Relaxed crystal structures

NbV2Sn (P42/mmc), relaxed in r2SCAN+rVV10:
{"group": "P4_2/mmc", "cell": {"a": 5.089, "c": 5.15}, "sites": [["Sn", "2c", 0, 0.5, 0], ["Nb", "2e", 0, 0, 0.25], ["V", "4k", 0.2474, 0.5, 0.5]]}

NbMo2Al (P42/mmc), relaxed in r2SCAN+rVV10:
{"group": "P4_2/mmc", "cell": {"a": 5.015, "c": 5.007}, "sites": [["Al", "2c", 0, 0.5, 0], ["Nb", "2e", 0, 0, 0.25], ["Mo", "4k", 0.2496, 0.5, 0.5]]}

NbMo2Ga (P42/mmc), relaxed in r2SCAN+rVV10:
{"group": "P4_2/mmc", "cell": {"a": 4.999, "c": 4.997}, "sites": [["Ga", "2c", 0, 0.5, 0], ["Nb", "2e", 0, 0, 0.25], ["Mo", "4k", 0.2493, 0.5, 0.5]]}

NbMo2Be (P42/mmc), relaxed in r2SCAN+rVV10:
{"group": "P4_2/mmc", "cell": {"a": 4.871, "c": 4.912}, "sites": [["Be", "2c", 0, 0.5, 0], ["Nb", "2e", 0, 0, 0.25], ["Mo", "4k", 0.249, 0.5, 0.5]]}

Mo3Be (Pm-3n), relaxed in r2SCAN+rVV10:
{"group": "Pm-3n", "cell": {"a": 4.812}, "sites": [["Mo", "6c", 0.25, 0, 0.5], ["Be", "2a", 0, 0, 0]]}

Ti2NbAl (Cmcm), relaxed in r2SCAN+rVV10:
{"group": "Cmcm", "cell": {"a": 6.037, "b": 9.474, "c": 4.653}, "sites": [["Al", "4c", 0, 0.1638, 0.25], ["Nb", "4c", 0, 0.6385, 0.25], ["Ti", "8g", 0.2356, 0.9029, 0.25]]}

NbMo2Al (Ama2), relaxed in r2SCAN+rVV10:
{"group": "Ama2", "cell": {"a": 5.023, "b": 7.076, "c": 7.091}, "sites": [["Al", "4b", 0.25, 0.7475, 0], ["Nb", "4b", 0.25, 0.1265, 0.125], ["Mo", "4b", 0.25, 0.3746, 0.8744], ["Mo", "4a", 0, 0, 0.7489]]}

CoNbTe2 (Cmce), relaxed in r2SCAN+rVV10:
{"group": "Cmce", "cell": {"a": 7.863, "b": 14.683, "c": 6.293}, "sites": [["Nb", "8d", 0.2916, 0, 0], ["Co", "8f", 0, 0.0576, 0.1473], ["Te", "8e", 0.25, 0.1598, 0.25], ["Te", "8f", 0, 0.1105, 0.7543]]}

CoNbTe2 (Cmce), relaxed in PBE:
{"group": "Cmce", "cell": {"a": 7.756, "b": 15.572, "c": 6.365}, "sites": [["Nb", "8d", 0.2937, 0, 0], ["Co", "8f", 0, 0.0543, 0.144], ["Te", "8e", 0.25, 0.1511, 0.25], ["Te", "8f", 0, 0.1073, 0.7549]]}

RhNbTe2 (Cmce), relaxed in r2SCAN+rVV10:
{"group": "Cmce", "cell": {"a": 8.05, "b": 14.759, "c": 6.438}, "sites": [["Nb", "8d", 0.2998, 0, 0], ["Rh", "8f", 0, 0.0615, 0.1461], ["Te", "8e", 0.25, 0.1637, 0.25], ["Te", "8f", 0, 0.1142, 0.7376]]}
